Relaxed point defects in Zr3C2N (P-3m1)

Each is one defect in a periodic cell, named by the atoms that it adds and removes. Nearby atoms may have rearranged, and its site needn't be the most stable one. Unless it was free, the lattice is the bulk crystal's, which may come from another functional.

One interstitial Ne atom (C24N12NeZr36), relaxed in r2SCAN with the lattice free:
73
Lattice="-3.3192 -5.749 8.1492 -6.6383 0 -8.1492 3.3192 -5.749 -8.1492" pbc="T T T"
N -3.32 -5.988 -12.28
N 0.001 -5.757 -12.194
Ne -3.318 -3.84 -11.709
Zr -3.309 -7.676 -10.854
Zr -5.113 -4.878 -10.747
Zr -1.521 -4.877 -10.747
C -4.994 -6.714 -9.541
C -1.638 -6.717 -9.54
C -3.318 -3.84 -9.413
Zr -4.959 -8.623 -8.183
Zr 0.017 -5.772 -8.122
Zr -3.316 -5.745 -8.132
Zr -4.968 -2.889 -8.132
Zr -1.669 -2.887 -8.132
C -4.979 -10.544 -6.774
C -6.639 -7.676 -6.774
C 1.665 -4.799 -6.774
C -3.305 -7.663 -6.749
C 0.002 -7.676 -6.739
C -4.976 -4.798 -6.732
C -1.659 -4.798 -6.732
C -6.634 -1.94 -6.749
C -3.317 -1.925 -6.732
Zr -6.637 -9.589 -5.712
Zr -4.952 -6.728 -5.45
Zr -1.639 -6.708 -5.46
Zr -6.64 -3.86 -5.46
Zr 0 -3.812 -5.45
Zr -5.001 -0.981 -5.45
Zr -3.313 -9.557 -5.446
Zr 1.687 -6.735 -5.446
Zr -3.318 -3.84 -5.446
N -1.647 -8.625 -4.074
N -4.776 -8.518 -4.131
N -3.308 -5.747 -4.068
N -8.296 -2.895 -4.074
N -4.974 -2.895 -4.068
N -1.671 -2.878 -4.068
N -6.637 -5.757 -4.045
N 0.002 -5.756 -4.045
Zr -1.634 -10.559 -2.687
Zr -3.32 -7.664 -2.705
Zr -0.021 -7.688 -2.687
Zr -8.298 -4.772 -2.687
Zr -4.975 -4.772 -2.678
Zr -1.683 -4.81 -2.678
Zr -3.296 -1.94 -2.678
Zr -0.005 -1.93 -2.705
Zr -6.637 -7.516 -2.598
C -3.309 -9.605 -1.392
C 0.002 -9.589 -1.412
C -8.287 -6.7 -1.392
C -4.985 -6.696 -1.391
C -1.666 -6.717 -1.394
C -0.01 -3.857 -1.391
C -6.634 -3.833 -1.394
C -3.318 -3.84 -1.39
C -1.653 -0.972 -1.394
Zr -1.675 -8.62 -0.033
Zr -3.318 -5.751 0.008
Zr -0.019 -5.763 0.027
Zr -6.631 -5.736 0.027
Zr -4.972 -2.884 0.008
Zr -1.662 -2.886 0.008
Zr 0 -0.028 -0.033
C -3.333 -7.667 1.4
C -4.975 -4.796 1.41
C -1.661 -4.798 1.41
Zr -4.992 -6.702 2.689
Zr -1.688 -6.727 2.704
Zr -3.318 -3.84 2.688
N -1.857 -8.514 4.018
N -3.329 -5.75 4.075
